Relaxed structures from a DFT study of these cases:
- a 2-atom Ag cluster on bare Ge(100), with buckled dimers (p(2×2))
- a single Ag adatom on bare Ge(100), with buckled dimers (p(2×2))
- a 3-atom Ag cluster on bare Ge(100), with buckled dimers (p(2×2))
- a 4-atom Ag cluster on bare Ge(100), with buckled dimers (p(2×2))
- a 5-atom Ag cluster on bare Ge(100), with buckled dimers (p(2×2))
- a 6-atom Ag cluster on bare Ge(100), with buckled dimers (p(2×2))

They can include metastable forms and reference structures, such as a clean host or a free molecule. Learned potentials proposed many of the starting structures, and made any amorphous part.

A slab (AgGe56H16, net moment 1 μB), relaxed in r2SCAN+rVV10 with the first 32 atoms held:
73
Lattice="11.3135 0 0 0 11.3135 0 0 0 28.2" pbc="T T F"
H 3.683 0.842 2.007
H 9.322 0.855 2
H 4.815 1.974 2.007
H 10.459 1.992 2
H 0.855 3.665 2
H 6.499 3.683 2.007
H 1.992 4.802 2
H 7.63 4.815 2.007
H 3.665 6.512 2
H 9.34 6.499 2.007
H 4.802 7.648 2
H 10.472 7.63 2.007
H 0.842 9.34 2.007
H 6.512 9.322 2
H 1.974 10.472 2.007
H 7.648 10.459 2
Ge 2.828 0 2.938
Ge 8.485 0 2.938
Ge 0 2.828 2.938
Ge 5.657 2.828 2.938
Ge 2.828 5.657 2.938
Ge 8.485 5.657 2.938
Ge 0 8.485 2.938
Ge 5.657 8.485 2.938
Ge 1.414 1.414 4.352
Ge 7.071 1.414 4.352
Ge 4.243 4.242 4.352
Ge 9.899 4.242 4.352
Ge 1.414 7.071 4.352
Ge 7.071 7.071 4.352
Ge 4.243 9.899 4.352
Ge 9.899 9.899 4.352
Ge 11.301 0.006 5.766
Ge 8.522 2.786 5.761
Ge 2.782 2.874 5.76
Ge 0.002 5.654 5.768
Ge 5.651 5.668 5.767
Ge 2.871 8.448 5.761
Ge 8.446 8.524 5.771
Ge 5.665 11.305 5.761
Ge 4.221 1.434 7.07
Ge 7.106 4.234 7.086
Ge 9.879 7.09 7.107
Ge 1.421 9.863 7.085
Ge 9.897 1.38 7.261
Ge 1.391 4.266 7.26
Ge 4.277 7.073 7.26
Ge 7.05 9.921 7.263
Ge 5.66 2.823 8.448
Ge 2.832 11.307 8.446
Ge 8.496 5.645 8.499
Ge 0.011 8.473 8.499
Ge 11.284 2.824 8.696
Ge 2.833 5.686 8.696
Ge 5.68 8.498 8.753
Ge 8.472 11.29 8.753
Ge 1.524 1.419 9.994
Ge 4.237 4.134 9.995
Ge 7.088 1.588 10.072
Ge 9.762 4.211 10.055
Ge 7.273 7.125 10.103
Ge 1.448 7.21 10.055
Ge 9.845 9.697 10.103
Ge 4.07 9.884 10.069
Ge 6.373 4.982 10.827
Ge 0.676 10.596 10.826
Ge 4.951 0.708 10.934
Ge 10.854 6.117 11.205
Ge 3.182 2.474 11.544
Ge 8.056 3.278 11.653
Ge 9.033 7.937 11.747
Ge 2.381 8.916 11.653
Ag 1.319 4.336 11.819

A slab (AgGe56H16, net moment 1 μB), relaxed in r2SCAN+rVV10 with the first 32 atoms held:
73
Lattice="11.3135 0 0 0 11.3135 0 0 0 28.2" pbc="T T F"
H 3.683 0.842 2.007
H 9.322 0.855 2
H 4.815 1.974 2.007
H 10.459 1.992 2
H 0.855 3.665 2
H 6.499 3.683 2.007
H 1.992 4.802 2
H 7.63 4.815 2.007
H 3.665 6.512 2
H 9.34 6.499 2.007
H 4.802 7.648 2
H 10.472 7.63 2.007
H 0.842 9.34 2.007
H 6.512 9.322 2
H 1.974 10.472 2.007
H 7.648 10.459 2
Ge 2.828 0 2.938
Ge 8.485 0 2.938
Ge 0 2.828 2.938
Ge 5.657 2.828 2.938
Ge 2.828 5.657 2.938
Ge 8.485 5.657 2.938
Ge 0 8.485 2.938
Ge 5.657 8.485 2.938
Ge 1.414 1.414 4.352
Ge 7.071 1.414 4.352
Ge 4.243 4.242 4.352
Ge 9.899 4.242 4.352
Ge 1.414 7.071 4.352
Ge 7.071 7.071 4.352
Ge 4.243 9.899 4.352
Ge 9.899 9.899 4.352
Ge 11.3 0.013 5.758
Ge 8.52 2.786 5.763
Ge 2.784 2.873 5.755
Ge 0.01 5.646 5.761
Ge 5.644 5.67 5.758
Ge 2.871 8.45 5.763
Ge 8.448 8.522 5.756
Ge 5.673 11.297 5.759
Ge 4.226 1.431 7.066
Ge 7.089 4.235 7.082
Ge 9.877 7.092 7.083
Ge 1.421 9.88 7.082
Ge 9.904 1.379 7.267
Ge 1.398 4.259 7.263
Ge 4.277 7.066 7.267
Ge 7.061 9.909 7.265
Ge 5.659 2.815 8.448
Ge 2.841 11.31 8.448
Ge 8.518 5.627 8.46
Ge 0.03 8.452 8.46
Ge 11.278 2.833 8.702
Ge 2.824 5.692 8.702
Ge 5.682 8.501 8.755
Ge 8.47 11.288 8.755
Ge 1.524 1.423 9.994
Ge 4.234 4.132 9.994
Ge 9.791 4.278 10.034
Ge 1.379 7.179 10.034
Ge 7.081 1.581 10.087
Ge 7.234 7.04 10.081
Ge 9.931 9.736 10.081
Ge 4.075 9.889 10.087
Ge 6.39 4.896 10.85
Ge 0.761 10.58 10.85
Ge 4.944 0.712 10.959
Ge 11.092 5.878 11.392
Ge 9.238 7.732 11.426
Ge 3.169 2.488 11.531
Ge 8.12 3.262 11.643
Ge 2.394 8.851 11.643
Ag 1.432 4.224 12.368

A slab (AgGe56H16, net moment 1 μB), relaxed in PBEsol with the first 32 atoms held:
73
Lattice="11.3135 0 0 0 11.3135 0 0 0 28.2" pbc="T T F"
H 3.683 0.842 2.007
H 9.322 0.855 2
H 4.815 1.974 2.007
H 10.459 1.992 2
H 0.855 3.665 2
H 6.499 3.683 2.007
H 1.992 4.802 2
H 7.63 4.815 2.007
H 3.665 6.512 2
H 9.34 6.499 2.007
H 4.802 7.648 2
H 10.472 7.63 2.007
H 0.842 9.34 2.007
H 6.512 9.322 2
H 1.974 10.472 2.007
H 7.648 10.459 2
Ge 2.828 0 2.938
Ge 8.485 0 2.938
Ge 0 2.828 2.938
Ge 5.657 2.828 2.938
Ge 2.828 5.657 2.938
Ge 8.485 5.657 2.938
Ge 0 8.485 2.938
Ge 5.657 8.485 2.938
Ge 1.414 1.414 4.352
Ge 7.071 1.414 4.352
Ge 4.243 4.242 4.352
Ge 9.899 4.242 4.352
Ge 1.414 7.071 4.352
Ge 7.071 7.071 4.352
Ge 4.243 9.899 4.352
Ge 9.899 9.899 4.352
Ge 11.299 0.012 5.761
Ge 8.523 2.785 5.768
Ge 2.779 2.877 5.761
Ge 0.005 5.649 5.766
Ge 5.646 5.669 5.764
Ge 2.872 8.45 5.769
Ge 8.444 8.525 5.762
Ge 5.669 11.3 5.761
Ge 4.215 1.422 7.075
Ge 7.088 4.226 7.096
Ge 9.862 7.084 7.099
Ge 1.406 9.867 7.094
Ge 9.907 1.377 7.276
Ge 1.395 4.266 7.271
Ge 4.284 7.069 7.275
Ge 7.058 9.916 7.271
Ge 5.645 2.809 8.462
Ge 8.506 5.621 8.498
Ge 0.014 8.442 8.486
Ge 2.824 11.305 8.464
Ge 11.279 2.838 8.711
Ge 2.825 5.699 8.708
Ge 5.684 8.511 8.767
Ge 8.466 11.295 8.764
Ge 1.545 1.462 10.016
Ge 4.245 4.152 10.002
Ge 7.096 1.602 10.101
Ge 9.791 4.265 10.065
Ge 7.254 7.09 10.126
Ge 1.397 7.189 10.057
Ge 9.939 9.762 10.107
Ge 4.064 9.887 10.098
Ge 6.421 4.918 10.822
Ge 0.794 10.599 10.826
Ge 4.945 0.728 10.949
Ge 11.128 5.853 11.406
Ge 9.293 7.733 11.46
Ge 3.196 2.515 11.561
Ge 8.114 3.277 11.678
Ge 2.394 8.863 11.675
Ag 1.456 4.204 12.35

A slab (AgGe56H16, net moment 1 μB), relaxed in rev-vdW-DF2 with the first 32 atoms held:
73
Lattice="11.3135 0 0 0 11.3135 0 0 0 28.2" pbc="T T F"
H 3.683 0.842 2.007
H 9.322 0.855 2
H 4.815 1.974 2.007
H 10.459 1.992 2
H 0.855 3.665 2
H 6.499 3.683 2.007
H 1.992 4.802 2
H 7.63 4.815 2.007
H 3.665 6.512 2
H 9.34 6.499 2.007
H 4.802 7.648 2
H 10.472 7.63 2.007
H 0.842 9.34 2.007
H 6.512 9.322 2
H 1.974 10.472 2.007
H 7.648 10.459 2
Ge 2.828 0 2.938
Ge 8.485 0 2.938
Ge 0 2.828 2.938
Ge 5.657 2.828 2.938
Ge 2.828 5.657 2.938
Ge 8.485 5.657 2.938
Ge 0 8.485 2.938
Ge 5.657 8.485 2.938
Ge 1.414 1.414 4.352
Ge 7.071 1.414 4.352
Ge 4.243 4.242 4.352
Ge 9.899 4.242 4.352
Ge 1.414 7.071 4.352
Ge 7.071 7.071 4.352
Ge 4.243 9.899 4.352
Ge 9.899 9.899 4.352
Ge 11.304 0.009 5.79
Ge 8.519 2.787 5.8
Ge 2.783 2.874 5.795
Ge 0.007 5.649 5.798
Ge 5.647 5.665 5.79
Ge 2.869 8.45 5.8
Ge 8.449 8.521 5.794
Ge 5.67 11.3 5.793
Ge 4.227 1.429 7.144
Ge 7.093 4.239 7.159
Ge 9.876 7.093 7.166
Ge 1.417 9.877 7.159
Ge 9.908 1.376 7.324
Ge 1.395 4.262 7.328
Ge 4.281 7.062 7.324
Ge 7.059 9.911 7.324
Ge 5.663 2.815 8.563
Ge 8.517 5.628 8.585
Ge 0.029 8.453 8.584
Ge 2.841 11.307 8.563
Ge 11.274 2.833 8.795
Ge 2.823 5.696 8.795
Ge 5.682 8.497 8.842
Ge 8.473 11.288 8.842
Ge 1.526 1.439 10.131
Ge 4.218 4.131 10.13
Ge 7.112 1.588 10.219
Ge 9.786 4.256 10.181
Ge 7.233 7.066 10.231
Ge 1.401 7.184 10.181
Ge 9.904 9.738 10.23
Ge 4.068 9.858 10.218
Ge 6.392 4.895 11.004
Ge 0.762 10.579 11.004
Ge 4.96 0.697 11.103
Ge 11.114 5.856 11.555
Ge 3.161 2.496 11.723
Ge 9.225 7.745 11.655
Ge 8.146 3.237 11.859
Ge 2.419 8.824 11.859
Ag 1.434 4.223 12.614

A slab (Ag2Ge56H16), relaxed in r2SCAN+rVV10 with the first 32 atoms held:
74
Lattice="11.3135 0 0 0 11.3135 0 0 0 28.2" pbc="T T F"
H 3.683 0.842 2.007
H 9.322 0.855 2
H 4.815 1.974 2.007
H 10.459 1.992 2
H 0.855 3.665 2
H 6.499 3.683 2.007
H 1.992 4.802 2
H 7.63 4.815 2.007
H 3.665 6.512 2
H 9.34 6.499 2.007
H 4.802 7.648 2
H 10.472 7.63 2.007
H 0.842 9.34 2.007
H 6.512 9.322 2
H 1.974 10.472 2.007
H 7.648 10.459 2
Ge 2.828 0 2.938
Ge 8.485 0 2.938
Ge 0 2.828 2.938
Ge 5.657 2.828 2.938
Ge 2.828 5.657 2.938
Ge 8.485 5.657 2.938
Ge 0 8.485 2.938
Ge 5.657 8.485 2.938
Ge 1.414 1.414 4.352
Ge 7.071 1.414 4.352
Ge 4.243 4.242 4.352
Ge 9.899 4.242 4.352
Ge 1.414 7.071 4.352
Ge 7.071 7.071 4.352
Ge 4.243 9.899 4.352
Ge 9.899 9.899 4.352
Ge 0.005 0.005 5.764
Ge 8.531 2.79 5.76
Ge 2.777 2.869 5.753
Ge 0.015 5.638 5.759
Ge 5.641 5.682 5.752
Ge 2.865 8.444 5.766
Ge 8.442 8.519 5.755
Ge 5.662 11.306 5.76
Ge 4.194 1.427 7.074
Ge 7.077 4.233 7.061
Ge 9.882 7.077 7.075
Ge 1.455 9.889 7.111
Ge 7.053 9.909 7.247
Ge 9.951 1.414 7.255
Ge 1.399 4.261 7.271
Ge 4.243 7.04 7.27
Ge 5.626 2.851 8.405
Ge 8.499 5.627 8.461
Ge 11.303 8.476 8.457
Ge 2.875 11.288 8.517
Ge 8.5 0.019 8.656
Ge 5.632 8.489 8.702
Ge 0.061 2.808 8.761
Ge 2.823 5.63 8.759
Ge 7.002 1.522 9.867
Ge 7.196 7.082 9.994
Ge 9.896 9.807 10.007
Ge 1.655 1.444 10.133
Ge 4.195 4.015 10.094
Ge 9.802 4.245 10.085
Ge 1.438 7.249 10.081
Ge 4.157 9.904 10.086
Ge 6.311 4.962 10.812
Ge 0.742 10.619 10.831
Ge 10.619 6.401 10.97
Ge 5.31 0.43 11.296
Ge 7.985 3.224 11.446
Ge 8.825 8.162 11.557
Ge 2.425 8.94 11.654
Ge 3.416 2.277 11.797
Ag 7.042 9.978 12.227
Ag 7.144 1.31 12.944

A slab (Ag2Ge56H16), relaxed in r2SCAN+rVV10 with the first 32 atoms held:
74
Lattice="11.3135 0 0 0 11.3135 0 0 0 28.2" pbc="T T F"
H 3.683 0.842 2.007
H 9.322 0.855 2
H 4.815 1.974 2.007
H 10.459 1.992 2
H 0.855 3.665 2
H 6.499 3.683 2.007
H 1.992 4.802 2
H 7.63 4.815 2.007
H 3.665 6.512 2
H 9.34 6.499 2.007
H 4.802 7.648 2
H 10.472 7.63 2.007
H 0.842 9.34 2.007
H 6.512 9.322 2
H 1.974 10.472 2.007
H 7.648 10.459 2
Ge 2.828 0 2.938
Ge 8.485 0 2.938
Ge 0 2.828 2.938
Ge 5.657 2.828 2.938
Ge 2.828 5.657 2.938
Ge 8.485 5.657 2.938
Ge 0 8.485 2.938
Ge 5.657 8.485 2.938
Ge 1.414 1.414 4.352
Ge 7.071 1.414 4.352
Ge 4.243 4.242 4.352
Ge 9.899 4.242 4.352
Ge 1.414 7.071 4.352
Ge 7.071 7.071 4.352
Ge 4.243 9.899 4.352
Ge 9.899 9.899 4.352
Ge 8.517 2.797 5.75
Ge 11.303 0.009 5.753
Ge 2.797 2.864 5.756
Ge 0.014 5.652 5.765
Ge 5.638 5.676 5.759
Ge 2.878 8.436 5.766
Ge 8.449 8.517 5.758
Ge 5.66 11.299 5.768
Ge 4.224 1.439 7.103
Ge 7.081 4.227 7.068
Ge 9.87 7.08 7.099
Ge 1.428 9.877 7.078
Ge 9.912 1.401 7.239
Ge 1.45 4.297 7.249
Ge 4.263 7.054 7.289
Ge 7.023 9.871 7.254
Ge 5.615 2.892 8.461
Ge 8.415 5.694 8.459
Ge 0.004 8.486 8.472
Ge 2.816 11.299 8.475
Ge 0.026 2.855 8.654
Ge 8.466 11.291 8.665
Ge 2.879 5.636 8.781
Ge 5.681 8.44 8.78
Ge 7.021 1.508 9.964
Ge 9.808 4.297 9.961
Ge 1.595 1.505 10.069
Ge 4.407 4.197 10.141
Ge 7.122 6.914 10.141
Ge 1.457 7.231 10.077
Ge 9.827 9.728 10.065
Ge 4.085 9.86 10.08
Ge 10.603 6.43 10.849
Ge 4.888 0.717 10.851
Ge 0.662 10.658 10.886
Ag 10.131 1.295 11.022
Ge 7.945 3.371 11.311
Ge 3.297 2.477 11.638
Ge 8.847 8.025 11.632
Ge 6.069 5.252 11.745
Ge 2.37 8.947 11.683
Ag 8.994 2.292 13.274

A slab (Ag2Ge56H16), relaxed in PBEsol with the first 32 atoms held:
74
Lattice="11.3135 0 0 0 11.3135 0 0 0 28.2" pbc="T T F"
H 3.683 0.842 2.007
H 9.322 0.855 2
H 4.815 1.974 2.007
H 10.459 1.992 2
H 0.855 3.665 2
H 6.499 3.683 2.007
H 1.992 4.802 2
H 7.63 4.815 2.007
H 3.665 6.512 2
H 9.34 6.499 2.007
H 4.802 7.648 2
H 10.472 7.63 2.007
H 0.842 9.34 2.007
H 6.512 9.322 2
H 1.974 10.472 2.007
H 7.648 10.459 2
Ge 2.828 0 2.938
Ge 8.485 0 2.938
Ge 0 2.828 2.938
Ge 5.657 2.828 2.938
Ge 2.828 5.657 2.938
Ge 8.485 5.657 2.938
Ge 0 8.485 2.938
Ge 5.657 8.485 2.938
Ge 1.414 1.414 4.352
Ge 7.071 1.414 4.352
Ge 4.243 4.242 4.352
Ge 9.899 4.242 4.352
Ge 1.414 7.071 4.352
Ge 7.071 7.071 4.352
Ge 4.243 9.899 4.352
Ge 9.899 9.899 4.352
Ge 5.636 5.687 5.749
Ge 8.532 2.794 5.766
Ge 2.776 2.873 5.76
Ge 0.006 5.641 5.767
Ge 2.872 8.439 5.772
Ge 8.44 8.521 5.762
Ge 0.013 11.309 5.778
Ge 5.653 11.305 5.765
Ge 4.148 1.384 7.088
Ge 7.031 4.207 7.059
Ge 9.833 7.04 7.095
Ge 1.43 9.836 7.139
Ge 9.965 1.424 7.26
Ge 1.402 4.273 7.276
Ge 4.251 7.041 7.282
Ge 7.054 9.918 7.252
Ge 5.588 2.82 8.399
Ge 8.438 5.584 8.492
Ge 11.26 8.421 8.5
Ge 2.84 11.245 8.574
Ge 8.513 0.028 8.652
Ge 5.644 8.498 8.713
Ge 0.076 2.826 8.774
Ge 2.835 5.633 8.772
Ge 7.039 1.559 9.856
Ge 7.244 7.166 10.039
Ge 9.945 9.859 10.008
Ge 4.249 4.044 10.09
Ge 9.827 4.29 10.087
Ge 1.506 7.284 10.125
Ge 4.186 9.899 10.132
Ge 1.717 1.538 10.183
Ge 6.379 5.018 10.785
Ge 0.815 10.684 10.801
Ge 10.655 6.472 10.957
Ge 5.355 0.457 11.295
Ge 8.017 3.255 11.459
Ge 8.88 8.247 11.603
Ge 2.446 8.985 11.71
Ge 3.505 2.324 11.836
Ag 7.081 10.024 12.218
Ag 7.192 1.341 12.912

A slab (Ag2Ge56H16), relaxed in rev-vdW-DF2 with the first 32 atoms held:
74
Lattice="11.3135 0 0 0 11.3135 0 0 0 28.2" pbc="T T F"
H 3.683 0.842 2.007
H 9.322 0.855 2
H 4.815 1.974 2.007
H 10.459 1.992 2
H 0.855 3.665 2
H 6.499 3.683 2.007
H 1.992 4.802 2
H 7.63 4.815 2.007
H 3.665 6.512 2
H 9.34 6.499 2.007
H 4.802 7.648 2
H 10.472 7.63 2.007
H 0.842 9.34 2.007
H 6.512 9.322 2
H 1.974 10.472 2.007
H 7.648 10.459 2
Ge 2.828 0 2.938
Ge 8.485 0 2.938
Ge 0 2.828 2.938
Ge 5.657 2.828 2.938
Ge 2.828 5.657 2.938
Ge 8.485 5.657 2.938
Ge 0 8.485 2.938
Ge 5.657 8.485 2.938
Ge 1.414 1.414 4.352
Ge 7.071 1.414 4.352
Ge 4.243 4.242 4.352
Ge 9.899 4.242 4.352
Ge 1.414 7.071 4.352
Ge 7.071 7.071 4.352
Ge 4.243 9.899 4.352
Ge 9.899 9.899 4.352
Ge 0.008 0.002 5.797
Ge 8.528 2.792 5.799
Ge 2.778 2.869 5.791
Ge 0.011 5.642 5.793
Ge 5.643 5.68 5.785
Ge 2.863 8.445 5.804
Ge 8.443 8.519 5.794
Ge 5.659 11.309 5.794
Ge 7.072 4.234 7.14
Ge 4.193 1.424 7.15
Ge 9.882 7.074 7.154
Ge 1.453 9.89 7.19
Ge 9.952 1.41 7.314
Ge 1.397 4.265 7.329
Ge 4.246 7.039 7.33
Ge 7.051 9.914 7.309
Ge 5.618 2.855 8.523
Ge 8.5 5.62 8.578
Ge 11.3 8.477 8.575
Ge 2.877 11.284 8.637
Ge 8.5 0.02 8.75
Ge 0.068 2.801 8.846
Ge 2.823 5.631 8.848
Ge 5.634 8.491 8.793
Ge 7.019 1.53 10.009
Ge 7.202 7.102 10.13
Ge 4.161 4.01 10.238
Ge 9.816 4.23 10.22
Ge 1.472 7.267 10.215
Ge 9.878 9.807 10.152
Ge 4.16 9.884 10.233
Ge 1.661 1.464 10.273
Ge 6.303 4.968 10.961
Ge 0.744 10.617 10.992
Ge 10.635 6.405 11.117
Ge 5.313 0.445 11.456
Ge 8 3.215 11.636
Ge 8.811 8.174 11.76
Ge 2.457 8.921 11.874
Ge 3.393 2.295 12.002
Ag 7.018 9.977 12.45
Ag 7.138 1.321 13.173

A slab (Ag2Ge56H16), relaxed in PBEsol with the first 32 atoms held:
74
Lattice="11.3135 0 0 0 11.3135 0 0 0 28.2" pbc="T T F"
H 3.683 0.842 2.007
H 9.322 0.855 2
H 4.815 1.974 2.007
H 10.459 1.992 2
H 0.855 3.665 2
H 6.499 3.683 2.007
H 1.992 4.802 2
H 7.63 4.815 2.007
H 3.665 6.512 2
H 9.34 6.499 2.007
H 4.802 7.648 2
H 10.472 7.63 2.007
H 0.842 9.34 2.007
H 6.512 9.322 2
H 1.974 10.472 2.007
H 7.648 10.459 2
Ge 2.828 0 2.938
Ge 8.485 0 2.938
Ge 0 2.828 2.938
Ge 5.657 2.828 2.938
Ge 2.828 5.657 2.938
Ge 8.485 5.657 2.938
Ge 0 8.485 2.938
Ge 5.657 8.485 2.938
Ge 1.414 1.414 4.352
Ge 7.071 1.414 4.352
Ge 4.243 4.242 4.352
Ge 9.899 4.242 4.352
Ge 1.414 7.071 4.352
Ge 7.071 7.071 4.352
Ge 4.243 9.899 4.352
Ge 9.899 9.899 4.352
Ge 11.307 0.002 5.757
Ge 8.519 2.795 5.753
Ge 2.797 2.867 5.762
Ge 0.014 5.652 5.769
Ge 5.637 5.669 5.764
Ge 2.882 8.433 5.773
Ge 8.448 8.52 5.765
Ge 5.654 11.302 5.782
Ge 4.196 1.428 7.127
Ge 7.058 4.198 7.08
Ge 9.851 7.059 7.108
Ge 1.407 9.849 7.093
Ge 9.918 1.399 7.24
Ge 1.462 4.312 7.256
Ge 4.271 7.053 7.297
Ge 7.025 9.877 7.269
Ge 5.605 2.863 8.506
Ge 8.389 5.677 8.465
Ge 11.293 8.457 8.499
Ge 2.78 11.28 8.507
Ge 0.034 2.858 8.649
Ge 8.482 11.296 8.68
Ge 2.897 5.642 8.804
Ge 5.687 8.44 8.793
Ge 7.075 1.519 10.015
Ge 9.841 4.333 9.95
Ge 1.629 1.564 10.1
Ge 1.514 7.271 10.107
Ge 9.843 9.742 10.08
Ge 4.099 9.878 10.091
Ge 4.419 4.203 10.184
Ge 7.135 6.927 10.166
Ge 4.908 0.754 10.844
Ge 10.635 6.486 10.826
Ag 10.246 1.373 10.933
Ge 0.691 10.682 10.868
Ge 7.995 3.412 11.329
Ge 3.322 2.497 11.701
Ge 8.862 8.04 11.663
Ge 2.398 8.991 11.729
Ge 6.106 5.256 11.779
Ag 9.118 2.281 13.206

A slab (Ag2Ge56H16), relaxed in rev-vdW-DF2 with the first 32 atoms held:
74
Lattice="11.3135 0 0 0 11.3135 0 0 0 28.2" pbc="T T F"
H 3.683 0.842 2.007
H 9.322 0.855 2
H 4.815 1.974 2.007
H 10.459 1.992 2
H 0.855 3.665 2
H 6.499 3.683 2.007
H 1.992 4.802 2
H 7.63 4.815 2.007
H 3.665 6.512 2
H 9.34 6.499 2.007
H 4.802 7.648 2
H 10.472 7.63 2.007
H 0.842 9.34 2.007
H 6.512 9.322 2
H 1.974 10.472 2.007
H 7.648 10.459 2
Ge 2.828 0 2.938
Ge 8.485 0 2.938
Ge 0 2.828 2.938
Ge 5.657 2.828 2.938
Ge 2.828 5.657 2.938
Ge 8.485 5.657 2.938
Ge 0 8.485 2.938
Ge 5.657 8.485 2.938
Ge 1.414 1.414 4.352
Ge 7.071 1.414 4.352
Ge 4.243 4.242 4.352
Ge 9.899 4.242 4.352
Ge 1.414 7.071 4.352
Ge 7.071 7.071 4.352
Ge 4.243 9.899 4.352
Ge 9.899 9.899 4.352
Ge 11.309 0.004 5.787
Ge 8.519 2.795 5.785
Ge 2.799 2.862 5.793
Ge 0.01 5.656 5.8
Ge 5.641 5.672 5.794
Ge 2.881 8.434 5.805
Ge 8.452 8.514 5.794
Ge 5.654 11.304 5.805
Ge 7.082 4.22 7.142
Ge 4.217 1.436 7.187
Ge 9.869 7.078 7.181
Ge 1.428 9.875 7.159
Ge 9.919 1.398 7.297
Ge 1.451 4.302 7.307
Ge 7.021 9.871 7.31
Ge 4.268 7.051 7.353
Ge 5.619 2.886 8.578
Ge 8.416 5.684 8.576
Ge 0.003 8.485 8.594
Ge 2.809 11.298 8.607
Ge 0.037 2.846 8.74
Ge 8.48 11.282 8.746
Ge 2.885 5.628 8.873
Ge 5.692 8.436 8.872
Ge 7.039 1.484 10.096
Ge 9.832 4.28 10.099
Ge 1.601 1.541 10.23
Ge 1.481 7.23 10.215
Ge 9.807 9.728 10.212
Ge 4.092 9.84 10.221
Ge 4.406 4.2 10.286
Ge 7.125 6.92 10.285
Ge 4.887 0.719 11.021
Ge 10.604 6.437 11.018
Ge 0.671 10.657 11.033
Ag 10.133 1.299 11.197
Ge 7.94 3.373 11.461
Ge 8.817 8.05 11.849
Ge 3.286 2.517 11.862
Ge 6.043 5.286 11.937
Ge 2.399 8.921 11.885
Ag 8.954 2.272 13.469

A slab (Ag3Ge56H16, net moment 1 μB), relaxed in r2SCAN+rVV10 with the first 32 atoms held:
75
Lattice="11.3135 0 0 0 11.3135 0 0 0 28.2" pbc="T T F"
H 3.683 0.842 2.007
H 9.322 0.855 2
H 4.815 1.974 2.007
H 10.459 1.992 2
H 0.855 3.665 2
H 6.499 3.683 2.007
H 1.992 4.802 2
H 7.63 4.815 2.007
H 3.665 6.512 2
H 9.34 6.499 2.007
H 4.802 7.648 2
H 10.472 7.63 2.007
H 0.842 9.34 2.007
H 6.512 9.322 2
H 1.974 10.472 2.007
H 7.648 10.459 2
Ge 2.828 0 2.938
Ge 8.485 0 2.938
Ge 0 2.828 2.938
Ge 5.657 2.828 2.938
Ge 2.828 5.657 2.938
Ge 8.485 5.657 2.938
Ge 0 8.485 2.938
Ge 5.657 8.485 2.938
Ge 1.414 1.414 4.352
Ge 7.071 1.414 4.352
Ge 4.243 4.242 4.352
Ge 9.899 4.242 4.352
Ge 1.414 7.071 4.352
Ge 7.071 7.071 4.352
Ge 4.243 9.899 4.352
Ge 9.899 9.899 4.352
Ge 11.283 0.014 5.765
Ge 2.815 2.848 5.754
Ge 8.5 2.795 5.763
Ge 0.025 5.638 5.753
Ge 5.631 5.676 5.758
Ge 2.85 8.456 5.756
Ge 8.455 8.531 5.754
Ge 5.694 11.293 5.762
Ge 4.27 1.428 7.089
Ge 7.04 4.223 7.093
Ge 9.906 7.101 7.062
Ge 1.416 9.885 7.092
Ge 1.42 4.24 7.233
Ge 9.864 1.378 7.263
Ge 4.267 7.092 7.254
Ge 7.08 9.909 7.279
Ge 8.481 5.67 8.383
Ge 2.865 11.291 8.424
Ge 5.691 2.79 8.541
Ge 11.29 8.502 8.496
Ge 11.308 2.807 8.636
Ge 2.856 5.668 8.676
Ge 5.652 8.517 8.748
Ge 8.434 0.003 8.803
Ge 1.482 1.311 9.882
Ge 9.795 4.292 9.864
Ge 7.214 7.038 10.034
Ge 1.326 7.062 10.028
Ge 4.198 4.125 10.074
Ge 9.957 9.812 10.103
Ge 4.306 10.134 10.11
Ge 6.88 1.403 10.188
Ge 6.365 4.919 10.886
Ge 2.181 9.202 10.854
Ge 3.158 2.308 11.419
Ge 8.123 3.205 11.384
Ge 10.9 5.907 11.395
Ge 9.13 7.838 11.404
Ge 0.439 10.915 11.391
Ge 5.14 0.5 11.831
Ag 1.478 4.214 12.174
Ag 10.175 3.668 12.843
Ag 0.899 1.633 12.873

A slab (Ag3Ge56H16, net moment 1 μB), relaxed in r2SCAN+rVV10 with the first 32 atoms held:
75
Lattice="11.3135 0 0 0 11.3135 0 0 0 28.2" pbc="T T F"
H 3.683 0.842 2.007
H 9.322 0.855 2
H 4.815 1.974 2.007
H 10.459 1.992 2
H 0.855 3.665 2
H 6.499 3.683 2.007
H 1.992 4.802 2
H 7.63 4.815 2.007
H 3.665 6.512 2
H 9.34 6.499 2.007
H 4.802 7.648 2
H 10.472 7.63 2.007
H 0.842 9.34 2.007
H 6.512 9.322 2
H 1.974 10.472 2.007
H 7.648 10.459 2
Ge 2.828 0 2.938
Ge 8.485 0 2.938
Ge 0 2.828 2.938
Ge 5.657 2.828 2.938
Ge 2.828 5.657 2.938
Ge 8.485 5.657 2.938
Ge 0 8.485 2.938
Ge 5.657 8.485 2.938
Ge 1.414 1.414 4.352
Ge 7.071 1.414 4.352
Ge 4.243 4.242 4.352
Ge 9.899 4.242 4.352
Ge 1.414 7.071 4.352
Ge 7.071 7.071 4.352
Ge 4.243 9.899 4.352
Ge 9.899 9.899 4.352
Ge 11.293 0.031 5.76
Ge 8.515 2.815 5.765
Ge 2.79 2.856 5.754
Ge 0.026 5.621 5.761
Ge 5.637 5.678 5.762
Ge 2.863 8.458 5.76
Ge 8.462 8.506 5.752
Ge 5.667 11.288 5.76
Ge 4.215 1.415 7.078
Ge 7.083 4.265 7.101
Ge 9.89 7.053 7.071
Ge 1.426 9.9 7.076
Ge 7.053 9.879 7.24
Ge 9.929 1.446 7.261
Ge 1.426 4.242 7.278
Ge 4.232 7.045 7.269
Ge 5.663 2.813 8.419
Ge 0.033 8.451 8.412
Ge 2.794 0.016 8.487
Ge 8.516 5.651 8.505
Ge 8.474 0.01 8.623
Ge 5.632 8.452 8.724
Ge 0.005 2.889 8.775
Ge 2.825 5.656 8.777
Ge 9.945 9.801 9.835
Ge 6.979 1.454 9.924
Ge 4.237 10.031 10.044
Ge 1.514 1.391 10.088
Ge 4.306 4.075 10.084
Ge 9.907 4.448 10.109
Ge 1.184 7.018 10.114
Ge 7.182 7.051 10.095
Ge 2.096 9.154 10.889
Ge 6.446 4.869 10.996
Ge 8.212 3.092 11.322
Ge 0.282 10.925 11.304
Ge 3.511 2.131 11.419
Ge 8.996 8.124 11.391
Ge 5.433 0.331 11.511
Ge 10.81 6.148 11.791
Ag 7.361 10.094 12.286
Ag 9.492 1.127 12.35
Ag 9.992 9.858 13.081
